Relaxed structures: Fm-3m ScSb(100) on F-43m ZnS(110)

6 cells of ScSb(100) on 5 of ZnS(110), with [01-3] along [1-11]; the film is strained by +2.3% and −3.6% in the plane and +0.5% along its normal. The learned potential PET-MAD placed the film on the substrate, for up to three pairs of terminations. DFT then relaxed up to 6 Å on each side of the interface, with the rest of the substrate held and the rest of the film rigid, and the same atoms of each slab alone.

The interface (50 S, 24 Sb, 24 Sc and 50 Zn atoms), relaxed in r2SCAN+rVV10:
148
Lattice="-7.595 5.3705 0 -3.7975 -10.7409 0 0 0 43.2" pbc="T T F"
S -7.597 -6.62 7.173
S -3.799 -6.62 7.173
S -7.597 -1.25 7.173
S -3.799 -1.25 7.173
S -7.597 4.121 7.173
Zn -5.699 -7.673 7.738
Zn -9.497 -2.303 7.738
Zn -5.699 -2.303 7.738
Zn -1.902 -2.303 7.738
Zn -5.699 3.068 7.738
Zn -7.593 -5.374 9.113
Zn -3.796 -5.375 9.113
Zn -7.593 -0.004 9.113
Zn -3.796 -0.004 9.113
Zn -7.593 5.366 9.113
S -5.695 -9.398 9.214
S -9.493 -4.027 9.214
S -5.695 -4.027 9.214
S -1.898 -4.027 9.214
S -5.695 1.343 9.214
Zn -5.695 -8.045 11.121
S -7.594 -6.694 11.071
S -3.796 -6.694 11.071
Zn -9.493 -2.675 11.121
Zn -5.695 -2.675 11.121
Zn -1.898 -2.675 11.121
S -7.594 -1.324 11.071
S -3.796 -1.323 11.071
Zn -5.695 2.696 11.121
S -7.594 4.047 11.071
Zn -7.595 -5.37 12.991
Zn -3.797 -5.37 12.991
S -9.494 -4.028 12.991
S -5.696 -4.028 12.991
S -1.899 -4.028 12.991
Zn -7.595 0 12.991
Zn -3.797 0 12.991
Zn 0 0 12.991
S -5.696 1.343 12.991
S -1.899 1.343 12.991
Zn -5.696 -8.056 14.89
S -7.595 -6.713 14.89
S -3.797 -6.713 14.89
Zn -9.494 -2.685 14.89
Zn -5.696 -2.685 14.89
Zn -1.899 -2.685 14.89
S -7.595 -1.343 14.89
S -3.797 -1.343 14.89
Zn -5.696 2.685 14.89
S -7.595 4.028 14.89
Zn -7.595 -5.37 16.789
Zn -3.797 -5.37 16.789
S -9.494 -4.028 16.789
S -5.696 -4.028 16.789
S -1.899 -4.028 16.789
Zn -7.595 0 16.789
Zn -3.797 0 16.789
Zn 0 0 16.789
S -5.696 1.343 16.789
S -1.899 1.343 16.789
Zn -5.696 -8.056 18.688
S -7.595 -6.713 18.688
S -3.797 -6.713 18.688
Zn -9.494 -2.685 18.688
Zn -5.696 -2.685 18.688
Zn -1.899 -2.685 18.688
S -7.595 -1.343 18.688
S -3.797 -1.343 18.688
Zn -5.696 2.685 18.688
S -7.595 4.028 18.688
Zn -7.602 -5.309 20.546
S -1.909 1.283 20.544
Zn -3.776 -5.344 20.571
S -9.522 -4.016 20.567
S -5.678 -4.008 20.576
S -1.896 -3.988 20.617
Zn -7.606 0.03 20.567
S -5.681 1.313 20.579
Zn -7.596 5.339 20.575
Zn -3.801 -0.087 20.676
Zn -5.663 -7.99 22.308
S -7.619 -6.78 22.333
Zn -9.462 -2.61 22.443
S -7.557 -1.314 22.446
S -3.797 -6.665 22.469
Zn -5.725 -2.688 22.491
Zn -5.718 2.674 22.457
S -7.652 3.98 22.507
Zn -1.929 -2.813 22.655
S -3.764 -1.359 22.696
Zn -3.799 -10.314 23.858
Zn -7.717 -5.585 24.248
S -9.398 -4.022 24.238
S -5.59 -9.036 24.341
S -5.959 -4.054 24.315
Zn -4.014 -5.307 24.384
S -1.892 -4.385 24.418
Zn -7.395 -0.111 24.419
S -5.644 1.41 24.379
Zn -3.632 0.251 24.453
Sb -8.318 -6.554 26.771
Sc -7.446 -3.834 26.777
Sb -6.567 -1.151 26.834
Sc -5.513 -7.662 26.98
Sc -9.371 -0.066 27
Sc -5.62 1.564 26.991
Sb -4.638 -4.93 27.134
Sb -10.27 -2.814 27.122
Sb -2.789 0.416 27.11
Sb -8.372 2.627 27.094
Sc -3.721 -2.205 27.242
Sc -11.141 -5.524 27.315
Sc -8.349 -6.531 29.921
Sb -7.44 -3.851 29.905
Sc -6.569 -1.148 29.927
Sb -5.58 -7.498 29.975
Sc -4.629 -4.812 30.019
Sc -10.276 -2.938 30.009
Sb -9.352 -0.245 29.995
Sc -2.775 0.584 30.004
Sb -5.567 1.534 29.984
Sc -8.39 2.424 29.988
Sb -3.726 -2.107 30.066
Sb -7.428 5.115 30.101
Sb -8.415 -6.546 32.891
Sb -4.618 -4.756 32.891
Sb -10.314 -2.966 32.891
Sb -6.516 -1.175 32.891
Sb -2.719 0.615 32.891
Sb -8.415 2.405 32.891
Sc -5.566 -7.442 32.989
Sc -7.464 -3.861 32.989
Sc -3.667 -2.071 32.989
Sc -9.363 -0.281 32.989
Sc -5.566 1.509 32.989
Sc -7.464 5.089 32.989
Sc -8.415 -6.54 35.722
Sc -4.617 -4.75 35.722
Sc -10.314 -2.959 35.722
Sc -6.516 -1.169 35.722
Sc -2.719 0.621 35.722
Sc -8.415 2.411 35.722
Sb -5.565 -7.438 36.043
Sb -7.464 -3.858 36.043
Sb -3.666 -2.068 36.043
Sb -9.362 -0.277 36.043
Sb -5.565 1.513 36.043
Sb -7.464 5.093 36.043

The strained slab of Fm-3m ScSb(100) alone (24 Sb and 24 Sc atoms), relaxed in r2SCAN+rVV10:
48
Lattice="-7.595 5.3705 0 -3.7975 -10.7409 0 0 0 22.4" pbc="T T F"
Sb -8.412 -6.54 6.66
Sb -4.614 -4.75 6.66
Sb -10.31 -2.96 6.66
Sb -6.513 -1.169 6.66
Sb -2.715 0.621 6.66
Sb -8.412 2.411 6.66
Sc -5.564 -7.435 6.944
Sc -7.463 -3.854 6.944
Sc -3.666 -2.064 6.944
Sc -9.362 -0.274 6.944
Sc -5.565 1.516 6.944
Sc -7.463 5.096 6.944
Sc -8.414 -6.543 9.666
Sc -4.617 -4.752 9.667
Sc -10.313 -2.962 9.666
Sc -6.516 -1.172 9.666
Sc -2.718 0.618 9.666
Sc -8.414 2.408 9.666
Sb -5.566 -7.437 9.795
Sb -7.465 -3.857 9.795
Sb -3.668 -2.067 9.795
Sb -9.364 -0.277 9.795
Sb -5.567 1.513 9.795
Sb -7.465 5.093 9.795
Sb -8.418 -6.547 12.629
Sb -4.621 -4.757 12.629
Sb -10.317 -2.967 12.629
Sb -6.519 -1.177 12.629
Sb -2.722 0.614 12.629
Sb -8.418 2.404 12.629
Sc -5.569 -7.443 12.726
Sc -7.468 -3.862 12.726
Sc -3.67 -2.072 12.726
Sc -9.366 -0.282 12.726
Sc -5.569 1.508 12.726
Sc -7.468 5.088 12.726
Sc -8.418 -6.541 15.459
Sc -4.621 -4.751 15.459
Sc -10.317 -2.96 15.459
Sc -6.519 -1.17 15.459
Sc -2.722 0.62 15.459
Sc -8.418 2.41 15.459
Sb -5.568 -7.439 15.78
Sb -7.467 -3.859 15.78
Sb -3.669 -2.069 15.78
Sb -9.366 -0.279 15.78
Sb -5.568 1.512 15.78
Sb -7.467 5.092 15.78
